Relaxed point defects in Sr2VCuO6 (Fm-3m)

Each is one defect in a periodic cell, named by the atoms that it adds and removes. Nearby atoms may have rearranged, and its site needn't be the most stable one. Unless it was free, the lattice is the bulk crystal's, which may come from another functional.

One O vacancy (Cu8O47Sr16V8, net moment 2 μB), relaxed in r2SCAN:
79
Lattice="7.6811 0 7.6811 7.6811 -7.6811 0 -15.3623 15.3623 -15.3623" pbc="T T T"
O -7.54 7.644 -13.531
Sr -9.635 9.636 -13.385
O -3.847 5.804 -11.522
Cu -7.674 7.678 -11.519
O -5.694 7.693 -11.499
V -3.855 7.681 -11.519
O -7.7 9.662 -11.543
O -9.556 11.542 -11.542
O -3.82 7.684 -9.663
O -7.7 11.543 -9.662
O -3.811 3.834 -9.552
Sr -5.773 5.794 -9.587
O -7.632 7.704 -9.59
Sr -9.578 9.595 -9.595
Sr -5.79 9.576 -9.576
Sr -9.635 13.385 -9.636
O -1.961 3.81 -7.665
O -3.77 5.713 -7.685
O -5.765 7.682 -7.682
Cu -3.882 7.68 -7.68
O -1.87 7.728 -7.728
V -0.176 7.676 -7.676
O -7.632 9.59 -7.704
O -3.82 9.663 -7.684
Cu -7.674 11.519 -7.678
O -5.694 11.499 -7.693
V -3.855 11.519 -7.681
O -7.54 13.531 -7.644
O -0.001 0.026 -5.859
Sr -5.753 5.781 -5.781
Sr -5.773 9.587 -5.794
O -3.847 11.522 -5.804
O 0.012 3.826 -5.695
Sr -1.943 5.718 -5.718
Sr 1.918 5.689 -5.689
O -3.77 7.685 -5.713
O 1.989 0.016 -3.923
O -1.876 3.85 -3.85
O 3.834 -1.872 -3.84
Cu 0.003 -0.003 -3.833
V 3.805 0.001 -3.827
O -0.023 1.96 -3.814
V -0.012 3.828 -3.828
O 1.874 3.821 -3.821
Cu 3.835 3.836 -3.836
O 0.012 5.695 -3.826
O -1.961 7.665 -3.81
O -3.811 9.552 -3.834
Sr -1.967 1.973 -1.973
Sr 1.918 1.975 -1.975
O -0.023 3.814 -1.96
O 3.869 -3.831 -1.874
Sr 5.756 -1.906 -1.921
O 3.719 -0.004 -1.95
O 0.262 -0.039 -1.743
O 5.882 0.051 -0.051
O 5.714 -3.844 0.019
O 3.769 -1.94 0.002
Cu 3.811 0.001 -0.001
V 7.631 -0.023 0.023
O 0.262 1.743 0.039
O 3.719 1.95 0.004
Cu 0.003 3.833 0.003
V 3.805 3.827 -0.001
O 1.989 3.923 -0.016
O -0.001 5.859 -0.026
Sr 5.731 -1.919 1.919
O 3.769 -0.002 1.94
Sr 5.756 1.921 1.906
O 3.834 3.84 1.872
Sr 9.603 -5.713 2.001
O 7.694 -3.83 1.964
V 7.671 -3.826 3.826
O 9.556 -3.85 3.85
Cu 11.516 -3.84 3.84
O 7.694 -1.964 3.83
O 5.714 -0.019 3.844
O 3.869 1.874 3.831
Sr 9.603 -2.001 5.713
